Relaxed structures from a DFT study of F on O's site in amorphous In-Ga-Zn oxide (In:Ga:Zn = 3:1:2)

They can include metastable forms and reference structures, such as a clean host or a free molecule. Learned potentials proposed many of the starting structures, and made any amorphous part.

A periodic cell (FGa12In36O95Zn24, charge +1), relaxed in r2SCAN:
168
Lattice="12.8635 0 0 0 12.8635 0 0 0 12.8635" pbc="T T T"
In 9.898 7.773 0.031
In 3.606 12.257 0.123
Zn 3.121 5.807 0.243
O 10.088 9.803 0.216
Ga 11.995 9.947 0.16
O 6.423 1.371 0.303
Zn 4.181 8.812 0.295
O 6.138 8.809 0.303
In 12.765 4.578 0.43
O 12.02 7.993 0.356
O 10.906 3.315 0.499
O 1.397 3.205 0.697
O 4.357 4.058 0.747
O 1.257 6.334 0.768
O 3.139 10.369 0.942
Zn 8.328 1.307 1.135
In 7.173 10.503 1.091
O 3.528 1.12 1.178
O 4.217 7.079 1.243
O 7.913 3.407 1.28
In 6.349 6.818 1.261
O 8.519 12.059 1.331
In 9.603 4.747 1.391
O 8.541 6.798 1.486
O 0.117 0.628 1.603
F 5.466 11.826 1.584
Zn 11.576 2.014 1.746
O 0.051 10.479 1.7
Zn 1.813 1.804 1.939
O 11.566 5.461 2.024
In 5.431 1.117 2.133
In 12.68 7.301 2.233
Ga 1.796 10.177 2.194
O 9.927 1.114 2.541
Ga 4.419 4.294 2.555
O 7.792 9.38 2.671
O 6.055 5.302 2.827
O 10.705 8.164 2.855
Ga 8.9 7.921 2.96
O 1.749 8.491 2.958
Ga 9.256 12.245 2.966
O 2.986 5.184 3.206
In 3.424 7.221 3.193
O 7.173 1.376 3.332
In 7.361 3.506 3.349
In 12.639 12.187 3.282
O 4.89 2.73 3.357
O 12.085 2.915 3.451
O 9.457 4.03 3.474
O 1.784 11.559 3.454
O 10.762 11.459 3.647
O 2.068 2.08 3.78
O 5.167 7.79 4.067
Zn 10.975 9.559 4.124
In 11.43 4.953 4.198
O 0.161 6.589 4.158
O 8.034 11.825 4.297
In 10.34 2.084 4.405
O 8.035 7.311 4.416
Zn 7.472 9.941 4.505
Zn 1.693 5.32 4.618
Zn 3.702 1.938 4.715
Ga 0.578 2.323 4.765
O 12.435 0.684 4.937
In 6.384 6.172 4.927
O 4.015 12.788 5.041
Zn 7.433 0.595 5.142
Ga 2.616 11.578 5.086
O 6.75 4.103 5.227
In 1.134 8.276 5.234
O 12.568 9.736 5.204
O 9.368 9.654 5.29
O 0.419 4.186 5.395
O 2.731 6.888 5.382
O 10.416 6.218 5.594
O 2.815 9.772 5.585
O 9.336 0.869 5.75
Zn 9.564 11.635 5.752
In 4.524 8.578 5.939
O 10.706 3.455 5.964
O 6.265 9.683 5.956
In 9 7.85 6.244
O 4.288 2.458 6.515
O 1.235 2.008 6.618
O 7.905 6.088 6.749
O 5.24 6.675 6.694
O 1.783 11.952 6.716
Zn 11.733 6.744 6.828
O 6.564 0.867 6.936
In 4.484 0.221 7.048
In 6.296 3.116 6.951
Zn 11.853 9.846 6.997
In 0.024 0.184 7.111
In 9.47 4.788 7.096
Zn 3.278 6.351 7.234
O 0.584 7.394 7.153
O 11.163 11.671 7.162
In 12.458 3.572 7.266
Zn 9.837 1.719 7.507
O 10.639 8.377 7.546
O 8.393 11.469 7.451
O 8.405 3.073 7.752
In 2.687 2.844 7.929
O 3.407 8.372 7.93
In 6.756 10.17 7.874
In 2.429 10.302 7.888
O 4.515 11.134 7.858
O 11.72 1.72 7.986
O 11.378 5.216 8.041
In 6.632 6.471 8.319
O 7.806 8.407 8.266
O 3.193 4.856 8.417
Ga 7.483 0.192 8.519
O 0.373 9.815 8.53
Ga 9.91 11.705 8.544
O 6.162 4.29 8.685
O 3.545 1.025 8.758
O 0.898 3.58 8.928
Ga 0.252 7.987 8.882
O 9.274 0.505 9.02
O 6.589 11.638 9.341
O 9.064 6.031 9.372
In 9.672 8.318 9.443
O 0.294 12.672 9.35
Zn 7.577 3.127 9.546
O 6.75 1.344 9.836
O 1.604 7.16 9.842
Ga 4.779 11.197 9.834
Zn 1.605 5.12 9.921
O 5.349 6.58 9.938
O 10.287 10.562 9.936
O 2.848 10.987 9.914
In 12.74 1.981 9.964
Zn 4.586 4.749 9.972
O 11.648 7.536 9.998
In 3.783 7.935 9.977
Zn 2.137 0.039 10.079
O 10.981 3.331 10.096
Zn 12.387 10.953 10.101
Zn 4.825 1.409 10.167
In 11.092 5.407 10.176
O 5.305 9.448 10.193
O 1.953 1.846 10.809
O 4.845 3.065 11.107
In 8.094 5.819 11.197
O 8.475 8.064 11.24
O 8.137 3.616 11.293
O 2.976 5.05 11.329
O 0.011 5.357 11.338
Zn 6.885 9.232 11.267
O 4.79 12.491 11.271
O 0.23 9.566 11.464
Zn 6.917 0.168 11.57
In 10.028 2.408 11.613
Zn 2.017 10.248 11.557
O 12.018 1.434 11.813
In 0.703 7.406 11.804
O 2.861 8.45 11.794
O 7.486 11.063 11.911
O 8.928 0.742 12.084
In 9.567 11.579 12.056
O 1.673 12.185 12.138
In 2.964 3.044 12.176
O 9.979 5.777 12.225
O 11.69 11.657 12.196
O 6.525 5.605 12.466
Ga 0.059 0.101 12.641
In 6.336 3.482 12.621

A periodic cell (FGa12In36O95Zn24, charge +1), relaxed in HSE06:
168
Lattice="12.8635 0 0 0 12.8635 0 0 0 12.8635" pbc="T T T"
In 9.892 7.777 0.047
In 3.594 12.256 0.119
Zn 3.109 5.82 0.243
O 10.096 9.799 0.219
Ga 11.998 9.943 0.165
O 6.434 1.391 0.305
Zn 4.181 8.819 0.306
O 6.147 8.812 0.315
In 12.764 4.579 0.419
O 12.012 7.99 0.362
O 10.912 3.313 0.502
O 1.403 3.22 0.685
O 4.363 4.053 0.739
O 1.238 6.34 0.751
O 3.152 10.382 0.959
Zn 8.329 1.316 1.148
In 7.172 10.504 1.104
O 3.536 1.087 1.2
In 6.346 6.807 1.234
O 7.91 3.436 1.28
O 4.224 7.08 1.25
O 8.532 12.045 1.339
In 9.613 4.745 1.395
O 8.526 6.807 1.489
O 0.12 0.628 1.598
F 5.492 11.837 1.598
O 0.069 10.48 1.69
Zn 11.578 2.011 1.754
Zn 1.825 1.819 1.933
O 11.573 5.441 2.026
In 5.435 1.136 2.117
In 12.666 7.286 2.225
Ga 1.804 10.17 2.202
O 9.923 1.114 2.544
Ga 4.423 4.301 2.543
O 7.782 9.387 2.682
O 6.051 5.313 2.819
O 10.688 8.152 2.851
Ga 8.882 7.924 2.964
O 1.761 8.483 2.957
Ga 9.277 12.239 2.966
O 2.998 5.196 3.196
In 3.426 7.222 3.197
O 7.163 1.405 3.328
O 4.878 2.733 3.34
In 7.354 3.528 3.341
In 12.653 12.194 3.274
O 12.068 2.906 3.465
O 9.45 4.03 3.472
O 1.774 11.536 3.474
O 10.787 11.456 3.629
O 2.06 2.117 3.777
O 0.162 6.58 4.137
O 5.146 7.789 4.091
Zn 10.976 9.553 4.116
In 11.443 4.948 4.198
O 8.056 11.833 4.295
In 10.312 2.111 4.389
O 8.028 7.307 4.425
Zn 7.473 9.954 4.518
Zn 1.688 5.311 4.6
Zn 3.697 1.933 4.707
Ga 0.572 2.315 4.767
O 12.471 0.663 4.934
In 6.375 6.186 4.922
Zn 7.448 0.602 5.13
Ga 2.599 11.567 5.107
O 3.98 12.791 5.075
O 6.74 4.124 5.218
In 1.134 8.251 5.239
O 12.557 9.681 5.214
O 9.364 9.641 5.287
O 0.41 4.18 5.396
O 2.72 6.872 5.386
O 10.423 6.201 5.584
O 2.812 9.761 5.597
O 9.347 0.878 5.73
Zn 9.571 11.631 5.753
In 4.521 8.59 5.949
O 10.706 3.444 5.961
O 6.25 9.698 5.97
In 9.014 7.836 6.233
O 4.294 2.466 6.511
O 1.231 2.01 6.619
O 5.252 6.694 6.689
O 1.741 11.92 6.72
O 7.926 6.094 6.771
O 6.562 0.879 6.931
In 6.293 3.132 6.938
Zn 11.714 6.733 6.856
Zn 11.858 9.836 7.005
In 0.018 0.185 7.111
In 4.492 0.235 7.056
In 9.47 4.773 7.063
Zn 3.294 6.355 7.235
O 0.569 7.39 7.156
O 11.162 11.665 7.165
In 12.457 3.561 7.263
O 8.394 11.466 7.443
Zn 9.837 1.719 7.494
O 10.62 8.367 7.547
O 8.401 3.079 7.735
In 2.683 2.843 7.913
O 3.408 8.383 7.941
In 6.779 10.166 7.872
In 2.429 10.307 7.896
O 4.495 11.159 7.864
O 11.725 1.72 7.984
O 11.358 5.184 8.034
In 6.63 6.478 8.311
O 7.8 8.404 8.28
O 3.189 4.84 8.403
Ga 7.474 0.195 8.512
O 0.381 9.806 8.536
Ga 9.903 11.7 8.54
O 3.548 1.048 8.749
O 6.17 4.296 8.666
O 0.897 3.57 8.922
Ga 0.264 7.984 8.883
O 9.262 0.501 8.994
O 6.585 11.633 9.318
O 9.089 6.041 9.411
In 9.672 8.297 9.446
O 0.29 12.679 9.35
Zn 7.572 3.125 9.537
O 6.75 1.336 9.838
Ga 4.779 11.197 9.828
Zn 1.607 5.121 9.915
O 5.327 6.587 9.9
O 1.604 7.162 9.855
O 10.291 10.557 9.918
O 2.846 10.986 9.911
In 12.745 1.978 9.963
Zn 4.583 4.753 9.956
O 11.651 7.521 9.976
In 3.791 7.956 9.979
Zn 2.131 0.039 10.078
O 10.996 3.329 10.119
Zn 12.37 10.945 10.094
Zn 4.822 1.41 10.177
In 11.095 5.399 10.162
O 5.309 9.457 10.204
O 1.956 1.843 10.823
O 4.847 3.074 11.106
In 8.128 5.81 11.218
O 8.491 8.065 11.248
O 8.145 3.615 11.286
O 2.969 5.051 11.33
O 12.858 5.362 11.338
Zn 6.896 9.24 11.281
O 4.778 12.487 11.272
O 0.223 9.555 11.471
Zn 2.009 10.239 11.545
Zn 6.928 0.177 11.577
In 10.043 2.408 11.624
O 12.025 1.424 11.804
In 0.679 7.403 11.797
O 2.875 8.455 11.789
O 7.499 11.073 11.931
O 8.949 0.749 12.101
In 9.569 11.586 12.106
O 1.67 12.176 12.141
In 2.96 3.068 12.157
O 11.684 11.653 12.206
O 9.982 5.782 12.26
O 6.535 5.607 12.444
Ga 0.058 0.093 12.638
In 6.342 3.491 12.61

A periodic cell (FGa12In36O95Zn24, charge -1), relaxed in r2SCAN:
168
Lattice="12.8635 0 0 0 12.8635 0 0 0 12.8635" pbc="T T T"
In 9.899 7.731 0.004
In 3.563 12.267 0.073
Zn 3.108 5.784 0.241
O 10.079 9.761 0.192
Ga 11.981 9.916 0.171
O 6.41 1.329 0.321
Zn 4.191 8.828 0.264
O 6.163 8.76 0.255
In 12.721 4.53 0.439
O 12.012 7.953 0.362
O 10.835 3.251 0.557
O 1.361 3.195 0.697
O 4.347 4.089 0.744
O 1.244 6.301 0.784
O 3.006 10.326 0.812
O 3.447 1.215 1.007
Zn 8.291 1.31 1.072
In 7.211 10.457 1.051
In 6.326 6.805 1.153
O 4.185 7.107 1.218
F 5.372 11.522 1.192
O 8.564 12.024 1.303
O 7.808 3.397 1.412
In 9.55 4.728 1.42
O 8.533 6.807 1.462
O 0.018 0.637 1.634
O 0.008 10.434 1.737
Zn 1.77 1.793 1.935
Zn 11.418 1.975 1.901
O 11.569 5.395 2.049
In 5.333 0.918 2.149
In 12.669 7.247 2.236
Ga 1.779 10.134 2.173
O 9.656 1.208 2.619
Ga 4.44 4.3 2.555
O 7.846 9.431 2.681
O 5.992 5.46 2.764
Ga 8.884 7.923 2.937
O 10.697 8.136 2.861
O 1.736 8.461 2.951
Ga 9.214 12.268 2.972
O 2.986 5.178 3.179
In 3.436 7.214 3.186
O 5.088 2.736 3.285
In 12.649 12.12 3.278
O 1.824 11.524 3.408
In 7.211 3.709 3.487
O 9.375 4.25 3.511
O 11.874 2.747 3.636
O 10.723 11.486 3.661
O 2.099 2.195 3.752
O 5.079 8.003 4.083
Zn 10.97 9.548 4.095
In 11.397 4.925 4.244
O 0.144 6.578 4.171
O 7.874 11.972 4.193
O 8.027 7.394 4.431
In 9.871 2.27 4.521
Zn 7.506 10.053 4.494
Zn 3.787 1.912 4.632
Zn 1.688 5.286 4.59
Ga 0.562 2.243 4.751
O 7.707 2.285 4.915
In 6.278 6.423 4.904
O 12.792 0.457 4.97
Ga 2.543 11.607 5.099
O 3.966 12.771 5.06
O 6.162 4.436 5.193
In 1.145 8.265 5.203
O 12.562 9.734 5.177
O 0.385 4.161 5.337
O 9.377 9.707 5.294
O 2.723 6.847 5.357
Zn 7.642 0.441 5.514
O 10.426 6.248 5.627
O 2.74 9.79 5.595
Zn 9.819 11.588 5.772
O 9.652 0.671 5.893
O 6.291 9.804 5.94
O 10.659 3.504 6.049
In 4.509 8.773 5.992
In 9.027 7.85 6.242
O 4.367 2.383 6.457
O 1.25 2.05 6.608
In 6.467 3.091 6.714
O 7.931 6.057 6.736
O 5.255 6.92 6.737
Zn 11.774 6.747 6.811
O 1.836 11.957 6.796
Zn 11.94 9.795 7.012
In 0.076 0.177 7.142
In 4.495 0.207 7.053
O 6.579 0.779 7.125
O 0.593 7.456 7.144
In 12.5 3.561 7.248
Zn 3.328 6.387 7.187
In 9.511 4.826 7.266
O 11.278 11.607 7.26
O 10.66 8.383 7.546
O 8.472 11.447 7.467
Zn 9.891 1.696 7.598
In 2.771 2.867 7.844
O 8.457 3.042 7.804
In 6.843 10.164 7.862
O 4.526 11.104 7.883
O 11.783 1.718 8.014
O 3.354 8.396 7.957
In 2.414 10.312 7.957
O 11.5 5.239 8.064
In 6.621 6.412 8.273
O 7.846 8.377 8.251
O 3.233 4.881 8.363
O 6.162 4.23 8.575
O 0.384 9.794 8.594
Ga 9.963 11.679 8.572
Ga 7.514 0.151 8.654
O 3.538 1.039 8.75
O 0.964 3.563 8.909
Ga 0.268 7.962 8.902
O 9.321 0.459 9.11
O 9.139 5.966 9.337
In 9.705 8.328 9.44
O 6.634 11.546 9.384
O 0.317 12.654 9.377
Zn 7.486 3.091 9.534
O 1.596 7.102 9.844
Ga 4.795 11.152 9.84
O 6.768 1.291 9.944
Zn 4.606 4.697 9.937
Zn 1.64 5.079 9.917
O 5.365 6.531 9.912
In 12.794 1.99 9.972
O 11.656 7.53 10.016
In 3.788 7.879 9.968
O 10.31 10.525 9.967
O 2.853 10.973 9.971
Zn 2.155 0.035 10.095
O 11.007 3.33 10.089
Zn 12.42 10.947 10.138
Zn 4.825 1.396 10.152
In 11.146 5.399 10.187
O 5.283 9.402 10.238
O 1.952 1.827 10.841
O 4.861 3.052 11.1
In 8.122 5.749 11.147
O 8.486 8 11.2
Zn 6.908 9.196 11.233
O 4.782 12.482 11.232
O 8.131 3.57 11.288
O 2.987 5.008 11.326
O 0.025 5.328 11.365
O 0.239 9.541 11.502
Zn 6.876 0.109 11.627
In 10.033 2.396 11.592
Zn 2.029 10.215 11.622
O 12.002 1.433 11.79
In 0.731 7.375 11.826
O 2.861 8.373 11.777
O 7.526 11.021 11.883
O 8.94 0.739 12.098
In 9.58 11.575 12.057
O 1.613 12.189 12.143
In 2.982 2.991 12.222
O 9.98 5.725 12.228
O 11.687 11.643 12.228
O 6.542 5.556 12.406
Ga 0.025 0.125 12.662
In 6.32 3.445 12.655

A periodic cell (FGa12In36O95Zn24, charge -1), relaxed in HSE06:
168
Lattice="12.8635 0 0 0 12.8635 0 0 0 12.8635" pbc="T T T"
In 9.896 7.731 0.025
In 3.573 12.294 0.085
Zn 3.102 5.791 0.24
O 6.186 8.737 0.247
O 10.084 9.756 0.188
Ga 11.982 9.913 0.177
O 6.426 1.347 0.306
Zn 4.203 8.849 0.272
In 12.721 4.542 0.433
O 12.004 7.952 0.37
O 10.842 3.253 0.561
O 1.362 3.227 0.692
O 4.356 4.118 0.733
O 1.233 6.319 0.774
O 2.99 10.343 0.813
O 3.442 1.256 0.958
In 7.233 10.436 1.037
F 5.373 11.411 1.024
Zn 8.279 1.297 1.074
In 6.321 6.785 1.123
O 4.191 7.121 1.22
O 8.567 12.001 1.316
O 7.804 3.429 1.418
In 9.557 4.724 1.427
O 8.521 6.812 1.467
O 0.019 0.641 1.631
O 0.011 10.44 1.733
Zn 1.789 1.82 1.923
Zn 11.415 1.978 1.91
O 11.578 5.382 2.051
In 5.37 0.873 2.21
In 12.654 7.236 2.232
Ga 1.774 10.135 2.178
Ga 4.444 4.319 2.539
O 9.648 1.203 2.621
O 7.815 9.421 2.685
O 5.989 5.488 2.763
Ga 8.863 7.922 2.944
O 10.674 8.13 2.853
O 1.738 8.462 2.95
Ga 9.231 12.263 2.973
O 2.995 5.201 3.168
In 3.427 7.226 3.176
O 5.091 2.783 3.283
In 12.658 12.139 3.27
O 1.805 11.506 3.429
In 7.203 3.72 3.479
O 9.382 4.247 3.504
O 11.864 2.746 3.647
O 10.748 11.482 3.639
O 2.095 2.205 3.751
O 5.045 8.012 4.098
Zn 10.973 9.546 4.086
In 11.4 4.915 4.245
O 0.143 6.575 4.153
O 7.96 11.944 4.255
O 8.014 7.388 4.443
In 9.862 2.28 4.517
Zn 7.504 10.041 4.51
Zn 3.802 1.907 4.612
Zn 1.68 5.285 4.57
Ga 0.563 2.242 4.749
O 7.705 2.301 4.902
In 6.253 6.447 4.879
O 12.799 0.461 4.964
Ga 2.515 11.595 5.123
O 3.912 12.779 5.115
O 6.239 4.475 5.205
In 1.145 8.246 5.21
O 12.55 9.678 5.19
O 0.38 4.158 5.337
O 9.38 9.675 5.29
O 2.709 6.835 5.361
Zn 7.645 0.468 5.502
O 10.439 6.234 5.618
O 2.737 9.778 5.601
Zn 9.785 11.585 5.762
O 9.657 0.687 5.882
O 10.656 3.499 6.049
In 4.498 8.782 6.004
O 6.274 9.805 5.963
In 9.048 7.827 6.232
O 4.378 2.404 6.448
O 1.242 2.051 6.608
In 6.465 3.11 6.71
O 5.258 6.93 6.723
O 7.97 6.08 6.79
Zn 11.763 6.735 6.833
O 1.754 11.904 6.793
Zn 11.935 9.789 7.021
In 0.053 0.178 7.139
In 4.505 0.229 7.064
O 6.577 0.786 7.12
In 12.498 3.55 7.242
Zn 3.333 6.39 7.189
O 0.583 7.451 7.151
In 9.514 4.812 7.262
O 11.267 11.603 7.252
O 8.474 11.434 7.457
Zn 9.889 1.693 7.589
O 10.644 8.369 7.553
In 2.764 2.868 7.826
O 8.452 3.048 7.797
In 6.871 10.153 7.863
O 4.482 11.139 7.892
O 11.785 1.72 8.018
O 3.354 8.412 7.966
In 2.404 10.321 7.972
O 11.488 5.212 8.061
O 3.23 4.864 8.347
In 6.604 6.417 8.264
O 7.836 8.375 8.29
Ga 7.503 0.151 8.647
O 6.174 4.243 8.567
O 0.384 9.784 8.6
Ga 9.956 11.672 8.563
O 3.539 1.069 8.735
O 0.958 3.562 8.898
Ga 0.278 7.958 8.905
O 9.305 0.449 9.084
O 9.172 5.958 9.379
In 9.706 8.299 9.443
O 6.619 11.542 9.352
O 0.312 12.661 9.378
Zn 7.484 3.088 9.534
Ga 4.783 11.156 9.832
O 6.765 1.283 9.939
Zn 4.596 4.704 9.938
Zn 1.644 5.075 9.917
O 5.328 6.544 9.873
O 1.597 7.106 9.857
In 12.805 1.991 9.972
O 11.66 7.519 10
In 3.788 7.91 9.973
O 10.315 10.527 9.954
O 2.84 10.964 9.978
Zn 2.146 0.034 10.109
O 11.029 3.33 10.12
Zn 12.414 10.941 10.134
Zn 4.819 1.404 10.159
In 11.16 5.391 10.177
O 5.281 9.417 10.249
O 1.958 1.838 10.836
O 4.866 3.063 11.101
In 8.166 5.727 11.173
O 8.509 7.99 11.209
Zn 6.92 9.193 11.23
O 4.755 12.492 11.212
O 8.149 3.56 11.287
O 2.975 4.992 11.33
O 0.012 5.346 11.373
O 0.242 9.534 11.518
Zn 6.874 0.116 11.636
In 10.055 2.393 11.608
Zn 2.03 10.219 11.646
O 12.016 1.425 11.782
In 0.724 7.381 11.827
O 2.874 8.376 11.779
O 7.555 11.022 11.875
O 8.979 0.733 12.112
In 9.591 11.574 12.07
In 2.989 2.986 12.227
O 11.689 11.638 12.235
O 1.624 12.199 12.154
O 9.988 5.727 12.272
O 6.559 5.546 12.383
Ga 0.028 0.12 12.662
In 6.323 3.438 12.653
